Relaxed crystal structures

KPO3 (P21/c), relaxed in r2SCAN:
{"group": "P2_1/a", "cell": {"a": 14.085, "b": 4.56, "c": 10.261, "beta": 101}, "sites": [["K", "4e", 0.6314, 0.7637, 0.3943], ["K", "4e", 0.3265, 0.7804, 0.9339], ["P", "4e", 0.4446, 0.2998, 0.2156], ["P", "4e", 0.3474, 0.8017, 0.3123], ["O", "4e", 0.3952, 0.1243, 0.324], ["O", "4e", 0.4387, 0.6257, 0.2757], ["O", "4e", 0.5492, 0.2292, 0.2359], ["O", "4e", 0.3814, 0.2761, 0.0825], ["O", "4e", 0.263, 0.7832, 0.2004], ["O", "4e", 0.3336, 0.7257, 0.4483]]}
